Relaxed structures: Fm-3m LaP(100) on P63/mmc MoTe2(0001)

3 cells of LaP(100) on 5 of MoTe2(0001), with [001] along [1-100]; the film is strained by +1.5% and −2.3% in the plane and +0.5% along its normal. The learned potential PET-MAD placed the film on the substrate, for up to three pairs of terminations. DFT then relaxed up to 6 Å on each side of the interface, with the rest of the substrate held and the rest of the film rigid, and the same atoms of each slab alone.

The interface (24 La, 20 Mo, 24 P and 40 Te atoms), relaxed in r2SCAN+rVV10:
108
Lattice="0 6.1415 0 -8.8645 -3.0708 0 0 0 64" pbc="T T F"
Te -7.097 -2.047 7.421
Te -5.324 1.024 7.421
Te -1.778 1.024 7.421
Te -3.551 4.094 7.421
Te -0.005 4.094 7.421
Mo -5.326 -1.023 9.21
Mo -7.099 2.048 9.21
Mo -3.553 2.048 9.21
Mo -0.007 2.048 9.21
Mo -1.78 5.119 9.21
Te -7.098 -2.047 11.004
Te -5.325 1.024 11.004
Te -1.779 1.024 11.004
Te -3.552 4.094 11.004
Te -0.006 4.094 11.004
Te -5.319 -1.024 14.482
Te -7.092 2.047 14.482
Te -3.546 2.047 14.482
Te 0 2.047 14.482
Te -1.773 5.118 14.482
Mo -7.092 -2.047 16.277
Mo -5.319 1.024 16.277
Mo -1.773 1.024 16.277
Mo -3.546 4.094 16.277
Mo 0 4.094 16.277
Te -5.319 -1.024 18.073
Te -7.092 2.047 18.073
Te -3.546 2.047 18.073
Te 0 2.047 18.073
Te -1.773 5.118 18.073
Te -7.092 -2.047 21.602
Te -5.319 1.024 21.602
Te -1.773 1.024 21.602
Te -3.546 4.094 21.602
Te 0 4.094 21.602
Mo -5.319 -1.024 23.397
Mo -7.092 2.047 23.397
Mo -3.546 2.047 23.397
Mo 0 2.047 23.397
Mo -1.773 5.118 23.397
Te -7.092 -2.047 25.192
Te -5.319 1.024 25.192
Te -1.773 1.024 25.192
Te -3.546 4.094 25.192
Te 0 4.094 25.192
Te -8.845 -1.02 28.69
Te -5.313 -1.003 28.68
Te -7.087 2.051 28.691
Te -3.534 2.078 28.691
Te -1.754 5.138 28.68
Mo -7.071 -2.048 30.484
Mo -8.862 1.023 30.483
Mo -5.308 1.04 30.476
Mo -1.759 1.041 30.476
Mo -3.534 4.142 30.47
Te -8.841 -1.029 32.282
Te -5.316 -1.001 32.281
Te -7.091 2.041 32.281
Te -3.533 2.089 32.256
Te -1.752 5.141 32.281
La -6.505 0.537 35.508
P -3.549 0.522 35.55
La -0.593 0.537 35.507
La -3.55 3.62 35.49
P -6.506 3.622 35.558
P -0.592 3.62 35.558
P -6.505 0.538 38.475
La -3.549 0.543 38.496
P -0.595 0.538 38.475
La -6.503 3.607 38.497
P -3.549 3.607 38.467
La -0.596 3.607 38.497
La -6.505 0.538 41.519
P -3.55 0.538 41.519
La -0.595 0.538 41.519
P -6.505 3.608 41.519
La -3.55 3.608 41.519
P -0.595 3.608 41.519
P -6.505 0.538 44.559
La -3.55 0.538 44.559
P -0.595 0.538 44.559
La -6.505 3.608 44.559
P -3.55 3.608 44.559
La -0.595 3.608 44.559
La -6.505 0.538 47.598
P -3.55 0.538 47.598
La -0.595 0.538 47.598
P -6.505 3.608 47.598
La -3.55 3.608 47.598
P -0.595 3.608 47.598
P -6.505 0.538 50.638
La -3.55 0.538 50.638
P -0.595 0.538 50.638
La -6.505 3.608 50.638
P -3.55 3.608 50.638
La -0.595 3.608 50.638
La -6.502 0.546 53.622
La -0.592 0.546 53.622
La -3.547 3.617 53.622
P -3.551 0.542 53.654
P -6.506 3.613 53.654
P -0.596 3.613 53.654
P -6.501 0.548 56.623
La -3.546 0.548 56.571
P -0.591 0.548 56.623
La -6.5 3.619 56.571
P -3.546 3.618 56.623
La -0.591 3.619 56.571

The strained slab of Fm-3m LaP(100) alone (24 La and 24 P atoms), relaxed in r2SCAN+rVV10:
48
Lattice="0 6.1415 0 -8.8645 -3.0708 0 0 0 34.56" pbc="T T F"
La -6.503 0.539 6.741
P -3.548 0.54 6.719
La -0.593 0.539 6.741
P -6.503 3.611 6.719
La -3.548 3.61 6.741
P -0.593 3.611 6.719
P -6.503 0.538 9.693
La -3.549 0.537 9.693
P -0.593 0.538 9.693
La -6.503 3.608 9.693
P -3.548 3.609 9.693
La -0.594 3.608 9.693
La -6.504 0.534 12.723
P -3.55 0.534 12.723
La -0.595 0.534 12.723
P -6.504 3.605 12.723
La -3.55 3.605 12.723
P -0.595 3.605 12.723
P -6.504 0.534 15.763
La -3.55 0.534 15.763
P -0.595 0.534 15.763
La -6.504 3.605 15.763
P -3.55 3.605 15.763
La -0.595 3.605 15.763
La -6.504 0.534 18.803
P -3.55 0.534 18.803
La -0.595 0.534 18.803
P -6.504 3.605 18.803
La -3.55 3.605 18.803
P -0.595 3.605 18.803
P -6.504 0.534 21.842
La -3.55 0.534 21.842
P -0.595 0.534 21.842
La -6.504 3.605 21.842
P -3.55 3.605 21.842
La -0.595 3.605 21.842
La -6.502 0.542 24.827
La -0.592 0.542 24.827
La -3.547 3.613 24.827
P -3.551 0.538 24.858
P -6.506 3.609 24.858
P -0.596 3.609 24.858
P -6.5 0.544 27.827
La -3.545 0.544 27.776
P -0.591 0.544 27.827
La -6.5 3.615 27.776
P -3.546 3.615 27.827
La -0.591 3.615 27.776
